Relaxed structures from a DFT study of C on Ge's site at the 30° Shockley partial in Ge (Fd-3m)

They can include metastable forms and reference structures, such as a clean host or a free molecule. Learned potentials proposed many of the starting structures, and made any amorphous part.

The defect in the dipole's cell (CGe575, charge -2), relaxed in r2SCAN:
576
Lattice="21.4749 -19.7064 0.976 20.3655 19.7064 -0.8394 0 0 16.0607" pbc="T T T"
Ge 12.516 9.425 -0.334
Ge 28.774 10.254 -0.281
Ge 17.226 6.148 -0.156
Ge 26.498 6.965 -0.194
Ge 26.475 9.414 -0.199
Ge 14.854 10.241 -0.206
Ge 14.882 12.712 -0.183
Ge 21.953 2.862 -0.05
Ge 17.284 3.688 -0.085
Ge 24.258 3.688 -0.083
Ge 24.193 6.142 -0.137
Ge 19.547 6.964 -0.13
Ge 19.526 9.424 -0.144
Ge 21.847 10.239 -0.141
Ge 21.854 12.697 -0.11
Ge 17.218 13.534 -0.121
Ge 24.169 13.517 -0.14
Ge 24.205 15.974 -0.07
Ge 17.276 15.999 -0.041
Ge 19.617 16.818 -0.014
Ge 19.75 -0.418 0.088
Ge 15.202 0.404 0.081
Ge 22.049 0.406 0.063
Ge 12.936 -0.432 0.167
Ge 12.973 -2.904 0.295
Ge 26.898 -2.856 0.254
Ge 29.336 -6.939 0.418
Ge 10.752 -6.31 0.46
Ge 31.67 -6.074 0.529
Ge 10.745 -3.902 0.463
Ge 31.683 -3.574 0.455
Ge 8.413 -7.023 0.584
Ge 6.142 -2.895 0.705
Ge 34.05 -2.802 0.883
Ge 6.199 -0.411 0.878
Ge 3.942 0.429 0.977
Ge 41.28 -0.416 1.107
Ge 38.99 0.424 1.166
Ge 4.22 2.887 1.192
Ge 34.273 -0.339 1.321
Ge 6.59 3.687 1.271
Ge 34.557 3.771 1.397
Ge 6.645 6.154 1.363
Ge 34.578 6.201 1.533
Ge 8.994 6.943 1.579
Ge 11.346 10.276 1.645
Ge 32.262 3.014 1.709
Ge 29.961 7.01 1.665
Ge 29.949 9.446 1.69
Ge 9.6 -0.655 1.801
Ge 11.435 2.808 1.76
Ge 13.755 3.669 1.847
Ge 27.755 3.705 1.83
Ge 13.712 6.136 1.754
Ge 27.673 6.156 1.798
Ge 16.04 6.962 1.837
Ge 16.03 9.428 1.815
Ge 25.316 10.23 1.82
Ge 25.315 12.679 1.846
Ge 18.466 2.863 1.945
Ge 25.451 2.871 1.913
Ge 20.778 3.684 1.947
Ge 20.715 6.141 1.887
Ge 23.029 6.958 1.873
Ge 23.004 9.413 1.862
Ge 18.358 10.247 1.862
Ge 18.374 12.71 1.89
Ge 20.701 13.524 1.908
Ge 30.098 -0.386 2.005
Ge 25.562 0.415 2.011
Ge 20.751 15.984 1.985
Ge 23.073 16.811 1.963
Ge 21.028 -15.986 2.142
Ge 16.29 -0.422 2.14
Ge 23.26 -0.413 2.057
Ge 11.75 0.382 2.149
Ge 18.591 0.408 2.095
Ge 18.683 -16.812 2.152
Ge 21.128 -13.529 2.241
Ge 21.073 -3.689 2.204
Ge 16.423 -2.88 2.227
Ge 23.385 -2.868 2.206
Ge 16.52 -12.692 2.299
Ge 23.456 -12.71 2.257
Ge 16.526 -10.243 2.328
Ge 23.477 -10.248 2.287
Ge 18.835 -9.42 2.288
Ge 25.807 -9.432 2.337
Ge 18.815 -6.966 2.277
Ge 25.801 -6.967 2.315
Ge 14.176 -6.175 2.346
Ge 21.128 -6.145 2.264
Ge 14.131 -3.719 2.296
Ge 28.091 -3.673 2.306
Ge 32.244 0.658 2.35
Ge 11.913 -9.502 2.432
Ge 28.13 -6.14 2.398
Ge 9.584 -3.013 2.438
Ge 30.409 -2.811 2.392
Ge 30.493 -10.277 2.506
Ge 11.893 -7.053 2.468
Ge 32.845 -6.943 2.571
Ge 7.257 -6.217 2.612
Ge 7.278 -3.778 2.659
Ge 35.19 -6.146 2.785
Ge 7.57 0.374 2.802
Ge 35.241 -3.675 2.876
Ge 37.61 -2.887 2.961
Ge 2.82 -0.422 2.977
Ge 0.533 0.419 3.036
Ge 37.89 -0.43 3.174
Ge 35.637 0.413 3.262
Ge 7.79 2.826 3.26
Ge 35.689 2.894 3.395
Ge 10.173 6.079 3.622
Ge 33.432 7.008 3.563
Ge 10.164 3.582 3.696
Ge 31.104 3.894 3.685
Ge 31.093 6.298 3.688
Ge 12.508 6.94 3.733
Ge 12.515 9.427 3.682
Ge 28.794 10.236 3.73
Ge 26.51 6.969 3.817
Ge 26.483 9.419 3.813
Ge 14.85 10.252 3.81
Ge 14.871 12.728 3.835
Ge 14.956 2.854 3.897
Ge 28.878 2.896 3.856
Ge 17.28 3.679 3.935
Ge 24.274 3.686 3.924
Ge 17.22 6.141 3.861
Ge 24.205 6.142 3.876
Ge 19.542 6.962 3.887
Ge 19.526 9.424 3.872
Ge 21.847 10.24 3.875
Ge 21.86 12.7 3.903
Ge 17.213 13.527 3.906
Ge 24.18 13.518 3.873
Ge 24.224 15.977 3.94
Ge 28.91 0.426 3.986
Ge 21.968 2.866 3.959
Ge 17.27 15.988 3.993
Ge 19.605 16.813 4.011
Ge 22.176 -16.815 4.147
Ge 19.802 -0.412 4.09
Ge 26.646 -0.41 4.072
Ge 15.077 0.4 4.13
Ge 22.101 0.411 4.065
Ge 17.619 -15.975 4.218
Ge 24.526 -15.989 4.177
Ge 17.598 -3.695 4.233
Ge 24.564 -3.692 4.237
Ge 19.901 -2.868 4.202
Ge 12.769 -0.462 4.245
Ge 17.666 -13.52 4.288
Ge 24.61 -13.528 4.267
Ge 19.98 -12.7 4.26
Ge 26.952 -12.717 4.336
Ge 19.993 -10.242 4.291
Ge 15.37 -9.424 4.347
Ge 22.312 -9.425 4.293
Ge 15.349 -6.975 4.343
Ge 22.295 -6.967 4.28
Ge 24.617 -6.151 4.308
Ge 17.654 -6.149 4.287
Ge 12.976 -2.909 4.316
Ge 26.878 -2.859 4.275
Ge 13.073 -10.271 4.428
Ge 26.984 -10.246 4.358
Ge 29.337 -6.945 4.432
Ge 29.323 -9.429 4.486
Ge 10.709 -6.191 4.477
Ge 31.675 -6.086 4.54
Ge 10.69 -3.724 4.491
Ge 31.693 -3.592 4.465
Ge 8.411 -7.025 4.599
Ge 6.184 -2.924 4.711
Ge 6.391 -0.458 4.824
Ge 34.079 -2.844 4.891
Ge 4.086 0.409 4.941
Ge 32.311 0.644 4.917
Ge 41.22 -0.422 5.174
Ge 38.934 0.417 5.248
Ge 4.222 2.879 5.194
Ge 34.452 -0.407 5.253
Ge 6.592 3.676 5.266
Ge 6.651 6.146 5.368
Ge 34.588 3.774 5.478
Ge 34.594 6.209 5.543
Ge 32.294 2.995 5.59
Ge 8.998 6.939 5.589
Ge 29.953 7.024 5.734
Ge 29.945 9.458 5.736
Ge 11.344 10.276 5.661
Ge 11.405 2.789 5.789
Ge 13.701 6.124 5.773
Ge 27.664 6.161 5.823
Ge 16.028 9.422 5.825
Ge 25.318 10.224 5.836
Ge 30.266 -0.364 5.912
Ge 25.423 2.871 5.949
Ge 13.738 3.651 5.866
Ge 27.712 3.709 5.863
Ge 20.72 6.142 5.899
Ge 16.033 6.954 5.851
Ge 23.033 6.956 5.885
Ge 23.006 9.411 5.876
Ge 18.358 10.242 5.879
Ge 18.379 12.705 5.908
Ge 25.312 12.673 5.867
Ge 20.706 13.523 5.921
Ge 18.479 2.866 5.958
Ge 20.793 3.685 5.961
Ge 20.76 15.983 5.997
Ge 23.085 16.813 5.971
Ge 16.33 -0.421 6.106
Ge 23.233 -0.415 6.108
Ge 18.621 0.411 6.078
Ge 25.524 0.415 6.08
Ge 18.735 -16.817 6.213
Ge 21.058 -15.984 6.187
Ge 21.069 -3.689 6.223
Ge 16.43 -2.877 6.235
Ge 23.378 -2.87 6.226
Ge 21.125 -13.525 6.261
Ge 16.53 -12.681 6.313
Ge 23.452 -12.703 6.277
Ge 16.528 -10.233 6.344
Ge 23.479 -10.241 6.304
Ge 18.838 -9.417 6.306
Ge 18.814 -6.963 6.298
Ge 25.809 -6.959 6.33
Ge 21.126 -6.145 6.283
Ge 14.139 -3.718 6.319
Ge 28.108 -3.658 6.316
Ge 11.58 0.355 6.272
Ge 11.901 -9.467 6.441
Ge 25.81 -9.426 6.355
Ge 11.892 -7.032 6.444
Ge 14.183 -6.171 6.358
Ge 28.141 -6.129 6.409
Ge 30.439 -2.796 6.393
Ge 30.492 -10.28 6.521
Ge 32.838 -6.943 6.593
Ge 7.252 -6.224 6.633
Ge 9.555 -3.013 6.588
Ge 7.256 -3.788 6.705
Ge 35.181 -6.144 6.817
Ge 35.225 -3.67 6.922
Ge 2.889 -0.419 6.938
Ge 7.389 0.408 6.925
Ge 37.586 -2.878 6.987
Ge 0.6 0.42 7.012
Ge 37.738 -0.411 7.243
Ge 9.53 -0.656 7.26
Ge 7.756 2.845 7.288
Ge 35.441 0.46 7.365
Ge 35.652 2.921 7.517
Ge 10.165 6.082 7.641
Ge 33.434 7.011 7.571
Ge 10.147 3.589 7.715
Ge 31.159 3.713 7.674
Ge 31.14 6.171 7.689
Ge 12.503 6.94 7.749
Ge 12.515 9.425 7.695
Ge 26.499 6.962 7.84
Ge 26.478 9.412 7.834
Ge 14.855 10.24 7.821
Ge 28.776 10.256 7.751
Ge 14.883 12.711 7.843
Ge 29.085 0.453 7.944
Ge 14.971 2.853 7.907
Ge 28.878 2.898 7.866
Ge 17.287 3.687 7.944
Ge 17.227 6.147 7.874
Ge 24.194 6.142 7.896
Ge 19.548 6.963 7.902
Ge 19.527 9.423 7.889
Ge 21.848 10.238 7.89
Ge 21.855 12.697 7.921
Ge 17.218 13.535 7.918
Ge 24.171 13.516 7.89
Ge 21.963 2.864 7.987
Ge 24.271 3.688 7.961
Ge 17.274 16.001 8.007
Ge 24.206 15.973 7.96
Ge 19.615 16.819 8.021
Ge 19.754 -0.414 8.12
Ge 26.777 -0.407 8.056
Ge 15.202 0.403 8.112
Ge 22.054 0.408 8.096
Ge 22.194 -16.815 8.185
Ge 17.602 -15.975 8.247
Ge 24.541 -15.991 8.197
Ge 19.893 -2.869 8.221
Ge 12.937 -0.434 8.198
Ge 17.656 -13.518 8.311
Ge 24.618 -13.529 8.277
Ge 19.974 -12.701 8.28
Ge 26.96 -12.724 8.346
Ge 19.994 -10.243 8.308
Ge 22.313 -9.424 8.31
Ge 22.301 -6.964 8.295
Ge 17.643 -6.148 8.305
Ge 24.624 -6.146 8.322
Ge 17.59 -3.693 8.252
Ge 24.571 -3.685 8.25
Ge 12.974 -2.906 8.326
Ge 26.893 -2.86 8.287
Ge 13.056 -10.252 8.446
Ge 26.986 -10.25 8.372
Ge 15.364 -9.43 8.366
Ge 15.338 -6.981 8.363
Ge 29.333 -6.942 8.449
Ge 29.323 -9.429 8.5
Ge 10.757 -6.32 8.502
Ge 10.748 -3.909 8.5
Ge 31.679 -3.579 8.488
Ge 8.414 -7.022 8.616
Ge 31.668 -6.078 8.56
Ge 6.144 -2.896 8.736
Ge 34.046 -2.803 8.936
Ge 6.2 -0.412 8.908
Ge 3.943 0.428 9.007
Ge 41.281 -0.415 9.149
Ge 38.992 0.428 9.211
Ge 4.222 2.887 9.22
Ge 6.592 3.685 9.298
Ge 34.282 -0.34 9.41
Ge 6.645 6.153 9.393
Ge 34.559 3.779 9.616
Ge 34.577 6.209 9.563
Ge 8.995 6.941 9.608
Ge 32.255 3.021 9.731
Ge 29.958 7.015 9.695
Ge 29.948 9.449 9.727
Ge 11.346 10.274 9.675
Ge 9.601 -0.657 9.829
Ge 11.436 2.807 9.787
Ge 13.712 6.136 9.783
Ge 27.674 6.155 9.835
Ge 16.031 9.428 9.843
Ge 13.756 3.669 9.875
Ge 27.765 3.704 9.911
Ge 20.716 6.14 9.918
Ge 16.041 6.962 9.865
Ge 23.03 6.958 9.906
Ge 23.005 9.413 9.893
Ge 18.358 10.247 9.894
Ge 25.317 10.23 9.851
Ge 18.374 12.711 9.925
Ge 25.316 12.679 9.877
Ge 20.702 13.525 9.939
Ge 30.103 -0.386 10.044
Ge 25.568 0.414 10.048
Ge 18.467 2.863 9.976
Ge 25.46 2.871 9.97
Ge 20.78 3.683 9.98
Ge 20.752 15.984 10.017
Ge 23.075 16.81 9.994
Ge 23.265 -0.412 10.091
Ge 18.59 0.408 10.127
Ge 21.032 -15.985 10.219
Ge 21.073 -3.688 10.236
Ge 23.386 -2.868 10.239
Ge 16.29 -0.422 10.172
Ge 11.75 0.382 10.178
Ge 18.688 -16.81 10.256
Ge 21.129 -13.528 10.275
Ge 16.521 -12.689 10.341
Ge 23.457 -12.71 10.289
Ge 23.477 -10.248 10.32
Ge 18.836 -9.419 10.319
Ge 18.816 -6.965 10.309
Ge 25.801 -6.967 10.347
Ge 21.129 -6.145 10.296
Ge 14.131 -3.719 10.331
Ge 28.089 -3.674 10.338
Ge 16.423 -2.88 10.26
Ge 16.527 -10.242 10.361
Ge 25.807 -9.432 10.369
Ge 14.176 -6.175 10.383
Ge 28.129 -6.141 10.429
Ge 30.407 -2.813 10.423
Ge 32.243 0.672 10.384
Ge 30.493 -10.278 10.537
Ge 11.915 -9.504 10.509
Ge 11.894 -7.054 10.524
Ge 9.585 -3.014 10.47
Ge 32.844 -6.946 10.603
Ge 7.258 -6.218 10.645
Ge 7.279 -3.78 10.69
Ge 35.194 -6.162 10.815
Ge 7.573 0.374 10.83
Ge 35.242 -3.697 10.907
Ge 37.59 -2.853 10.995
Ge 2.828 -0.424 11.009
Ge 0.543 0.422 11.072
Ge 37.86 -0.38 11.219
Ge 7.795 2.826 11.287
Ge 35.61 0.504 11.374
Ge 33.454 6.923 11.634
Ge 10.167 3.582 11.723
Ge 10.174 6.079 11.652
Ge 31.093 6.3 11.713
Ge 12.516 9.426 11.712
Ge 35.535 3.029 11.769
Ge 31.194 3.903 11.754
Ge 12.509 6.94 11.763
Ge 26.481 9.42 11.846
Ge 14.853 10.247 11.84
Ge 28.792 10.235 11.766
Ge 14.953 2.854 11.926
Ge 28.947 2.896 11.925
Ge 17.219 6.142 11.891
Ge 24.205 6.141 11.909
Ge 19.541 6.961 11.917
Ge 26.51 6.97 11.851
Ge 19.526 9.422 11.902
Ge 21.846 10.24 11.904
Ge 14.875 12.721 11.865
Ge 21.861 12.7 11.933
Ge 17.21 13.542 11.934
Ge 24.18 13.517 11.903
Ge 28.928 0.429 12.029
Ge 21.963 2.864 11.994
Ge 17.277 3.68 11.963
Ge 24.269 3.685 11.964
Ge 17.26 16.011 12.022
Ge 24.226 15.977 11.97
Ge 19.603 16.817 12.041
Ge 19.799 -0.415 12.122
Ge 26.659 -0.406 12.108
Ge 22.099 0.408 12.096
Ge 22.209 -16.814 12.193
Ge 24.548 -15.987 12.213
Ge 19.898 -2.872 12.234
Ge 15.075 0.401 12.161
Ge 17.546 -15.965 12.318
Ge 17.672 -13.52 12.328
Ge 24.616 -13.526 12.298
Ge 19.985 -12.699 12.292
Ge 19.991 -10.244 12.323
Ge 22.311 -9.425 12.326
Ge 22.295 -6.967 12.312
Ge 17.65 -6.157 12.32
Ge 24.618 -6.149 12.34
Ge 17.596 -3.701 12.266
Ge 24.566 -3.69 12.269
Ge 12.974 -2.907 12.348
Ge 26.882 -2.855 12.308
Ge 12.768 -0.46 12.275
Ge 26.956 -12.716 12.367
Ge 26.985 -10.246 12.389
Ge 15.367 -9.437 12.382
Ge 15.346 -6.984 12.378
Ge 13.092 -10.33 12.494
Ge 29.323 -9.431 12.517
Ge 29.335 -6.948 12.463
Ge 10.706 -6.184 12.518
Ge 10.688 -3.719 12.527
Ge 31.683 -3.603 12.494
Ge 8.41 -7.025 12.633
Ge 31.67 -6.093 12.572
Ge 6.185 -2.924 12.741
Ge 34.069 -2.89 12.915
Ge 6.397 -0.459 12.854
Ge 32.377 0.717 12.95
Ge 4.094 0.409 12.972
Ge 41.226 -0.419 13.205
Ge 4.243 2.879 13.226
Ge 34.44 -0.473 13.277
Ge 38.946 0.434 13.281
Ge 6.606 3.677 13.296
Ge 6.654 6.148 13.398
C 34.569 3.783 13.521
Ge 32.616 3.101 13.59
Ge 34.586 5.86 13.56
Ge 9 6.94 13.62
Ge 11.345 10.275 13.692
Ge 11.404 2.791 13.82
Ge 13.701 6.125 13.804
Ge 29.961 7.015 13.769
Ge 29.946 9.449 13.769
Ge 30.31 -0.31 13.948
Ge 13.737 3.652 13.897
Ge 27.725 3.709 13.895
Ge 20.718 6.141 13.929
Ge 27.668 6.161 13.854
Ge 16.033 6.955 13.882
Ge 23.031 6.957 13.914
Ge 16.028 9.422 13.857
Ge 23.003 9.412 13.906
Ge 18.357 10.243 13.906
Ge 25.314 10.227 13.866
Ge 18.378 12.707 13.932
Ge 25.309 12.675 13.898
Ge 20.706 13.524 13.95
Ge 18.471 2.865 13.987
Ge 25.431 2.868 13.98
Ge 20.782 3.684 13.99
Ge 20.76 15.983 14.024
Ge 23.086 16.812 13.999
Ge 16.327 -0.423 14.136
Ge 23.229 -0.42 14.138
Ge 18.617 0.41 14.107
Ge 25.521 0.413 14.11
Ge 18.757 -16.801 14.246
Ge 21.078 -15.976 14.217
Ge 21.135 -13.519 14.292
Ge 16.472 -12.777 14.342
Ge 23.46 -12.697 14.307
Ge 23.484 -10.236 14.335
Ge 18.808 -9.46 14.337
Ge 18.797 -6.994 14.328
Ge 21.113 -6.163 14.314
Ge 14.138 -3.72 14.35
Ge 21.061 -3.702 14.254
Ge 28.125 -3.636 14.345
Ge 16.428 -2.879 14.265
Ge 23.374 -2.877 14.257
Ge 11.579 0.358 14.303
Ge 16.486 -10.302 14.374
Ge 25.816 -9.418 14.385
Ge 25.816 -6.949 14.361
Ge 14.181 -6.173 14.389
Ge 28.15 -6.114 14.44
Ge 30.462 -2.76 14.423
Ge 11.903 -9.48 14.473
Ge 11.893 -7.041 14.475
Ge 30.494 -10.28 14.552
Ge 32.838 -6.945 14.624
Ge 9.551 -3.003 14.618
Ge 7.249 -6.224 14.664
Ge 7.255 -3.787 14.737
Ge 35.184 -6.156 14.847
Ge 35.227 -3.687 14.947
Ge 37.571 -2.851 15.015
Ge 2.896 -0.421 14.966
Ge 0.61 0.422 15.039
Ge 7.388 0.411 14.957
Ge 35.497 3.035 15.206
Ge 9.529 -0.649 15.293
Ge 37.709 -0.369 15.261
Ge 35.396 0.521 15.319
Ge 7.758 2.847 15.323
Ge 33.46 6.921 15.559
Ge 10.148 3.589 15.748
Ge 31.258 3.702 15.661
Ge 10.165 6.083 15.672
Ge 31.148 6.156 15.726
Ge 12.503 6.941 15.781
Ge 14.968 2.854 15.938
Ge 28.941 2.903 15.863
Ge 29.086 0.459 15.97
Ge 26.777 -0.403 16.083
Ge 22.221 -16.813 16.203
Ge 17.528 -15.969 16.213
Ge 24.56 -15.988 16.222
Ge 17.661 -13.523 16.333
Ge 24.623 -13.527 16.307
Ge 19.977 -12.701 16.308
Ge 19.991 -10.246 16.337
Ge 22.312 -9.424 16.339
Ge 22.301 -6.965 16.325
Ge 17.638 -6.158 16.334
Ge 17.587 -3.7 16.281
Ge 24.574 -3.684 16.279
Ge 19.889 -2.874 16.25
Ge 26.964 -12.721 16.376
Ge 13.072 -10.314 16.443
Ge 26.989 -10.247 16.402
Ge 15.359 -9.446 16.391
Ge 15.334 -6.992 16.389
Ge 24.625 -6.145 16.351
Ge 29.325 -9.426 16.53
